Relaxed structures: YLuO3/KTaO3 on YLuO3(001)

Each layer is strained to the substrate's lattice, and an alloy is one ordered cell. In a superlattice, the layers' middles were held while the interfaces relaxed.

A superlattice of the two layers (K11Lu13O72Ta11Y13), relaxed in r2SCAN:
120
Lattice="5.754 0 0 0 5.754 0 0 0 48.4115" pbc="T T T"
O 4.016 0.935 0.014
O 0.121 5.716 1.895
K 2.846 0.001 2.081
K 0.015 2.837 2.065
O 2.782 2.828 2.065
O 4.347 1.376 3.937
O 4.311 4.276 3.944
Ta 0.013 0.082 3.973
O 1.419 1.376 4.004
Ta 2.875 2.979 3.955
O 1.443 4.278 4.01
O 5.738 5.728 5.941
K 2.883 0.021 5.965
O 2.891 2.838 5.967
K 5.752 2.89 5.963
Ta 0 0 7.927
O 1.438 1.439 7.927
O 4.315 1.438 7.928
Ta 2.877 2.877 7.927
O 1.439 4.316 7.927
O 4.316 4.315 7.928
O 0 0.001 9.909
K 2.877 0.001 9.909
K 0 2.878 9.909
O 2.877 2.878 9.909
Ta 0 0 11.891
O 1.438 1.439 11.892
O 4.315 1.438 11.89
Ta 2.877 2.877 11.891
O 1.439 4.316 11.892
O 4.316 4.315 11.89
O 0 -0.001 13.873
K 0 2.876 13.873
O 2.877 2.876 13.873
K 2.877 5.753 13.873
O 1.42 1.418 15.824
Ta 2.865 3.005 15.849
O 1.45 4.294 15.821
Ta 0.006 0.127 15.857
O 4.334 1.417 15.886
O 4.29 4.291 15.884
K 2.852 0.084 17.79
O 2.753 2.848 17.833
K 0.017 2.947 17.79
O 0.103 5.717 17.833
O 4.326 1.426 19.601
O 4.349 4.303 19.635
Ta 5.691 0.15 19.83
Ta 2.933 3.066 19.808
O 1.454 1.374 20.038
O 1.568 4.409 20.055
O 3.266 2.67 21.639
O 5.19 5.728 21.695
K 0.043 3.041 21.793
Y 2.817 0.417 21.857
O 1.438 1.565 23.216
O 2.106 4.793 23.352
Lu 2.91 2.902 23.897
Lu 0.185 5.702 23.869
O 4.199 1.177 24.36
O 4.721 4.019 24.532
Y 3.077 5.491 25.741
O 0.932 0.43 25.897
Y 5.665 2.553 25.914
O 2.071 3.326 25.881
O 4.048 1.112 27.2
O 4.731 3.928 27.369
Lu 2.902 2.881 27.928
Lu 0.049 5.74 27.928
O 1.139 1.765 28.573
O 1.794 4.63 28.612
Y 2.791 0.29 30.001
O 3.727 2.43 29.979
Y 0.104 3.173 29.96
O 4.928 5.328 29.98
O 1.075 1.805 31.42
O 1.802 4.682 31.42
Lu 0 0 32.035
Lu 2.877 2.877 32.035
O 3.952 1.072 32.65
O 4.679 3.949 32.65
O 0.832 0.435 34.082
Y 5.672 2.584 34.082
O 2.045 3.312 34.082
Y 2.959 5.461 34.082
O 3.952 1.072 35.514
O 4.679 3.949 35.514
Lu 0 0 36.129
Lu 2.877 2.877 36.129
O 1.075 1.805 36.744
O 1.802 4.682 36.744
Y 2.795 0.293 38.176
O 3.709 2.442 38.176
Y 0.082 3.17 38.176
O 4.922 5.319 38.176
O 1.737 4.674 39.572
O 1.003 1.857 39.666
Lu 5.714 0.017 40.214
Lu 2.854 2.9 40.222
O 3.858 1.046 40.727
O 4.588 4.026 40.995
O 0.847 0.471 42.231
Y 5.682 2.598 42.287
O 2.056 3.321 42.267
Y 2.936 5.504 42.274
O 4.116 1.151 43.559
O 4.938 3.821 43.989
Lu 0.103 0.022 44.279
Lu 2.914 2.891 44.277
O 2.086 4.863 44.695
O 1.196 1.79 45.034
O 3.62 2.479 46.297
Y 5.715 3.158 46.346
O 5.095 5.461 46.328
Y 2.77 0.334 46.4
O 1.579 4.554 47.723
O 1.104 1.496 47.866
Lu 2.898 2.901 48.346
Ta 5.63 5.713 48.342
O 4.784 3.944 48.404
